Crystal record: BeSc2P2Se (P-6m2)

The formula and the starting structure were drawn at random, so another structure may well be more stable.

How was it computed?
We optimised the atoms and lattice with plane-wave PBE in Quantum ESPRESSO, keeping the symmetry. We then ran the hybrid HSE06 (VASP) on the result. For comparison we relaxed it with the machine-learned potential PET-OMat-S and r2SCAN (GPAW).

Computing times, on virtual CPUs of a shared server
Method | k-points | One run
PBE (Quantum ESPRESSO) | 8×8×3 | 2.5 min on 1 CPU
r2SCAN (GPAW) | 8×8×3 | not given
HSE06 (VASP) | 4×4×2 | not given
PET-OMat-S | n/a | under 1 s on 1 CPU
One run is the wall time to compute the 6-atom cell from scratch, at fixed geometry with those k-points, plus any analysis of its bands, orbitals and charges, which differs between methods.

A machine-learned potential finds that this structure, once disturbed, distorts and gains at least 138 meV per atom. The formation energy's elemental references include orthorhombic P.

Where are the atoms?
Hexagonal, P-6m2 (No. 187), with a = 3.945 Å, c = 9.988 Å
Be 1f (2/3, 1/3, 1/2)
P 2i (2/3, 1/3, 0.301)
Sc 2h (1/3, 2/3, 0.181)
Se 1a (0, 0, 0)

Sc has 3 P at 2.57 and 3 Se at 2.91 Å.

What does the calculation predict?
Method | Band gap (eV) | Formation energy (eV/atom) | Volume per atom (Å³) | Highest TO phonon at Γ (cm⁻¹)
PBE | 0.53 | −0.914 | 22.44 | 898
HSE06 | 1.31 | n/a | n/a | n/a
PET-OMat-S | n/a | −0.914 | 22.43 | 906
r2SCAN | 0.84 | n/a | 22.34 | 922

In PBE the gap is indirect; the valence edge is mainly P p and Se p; the conduction edge is mainly Sc d.

What is known of its stability?
At 0 K, PBE finds it unstable against strain.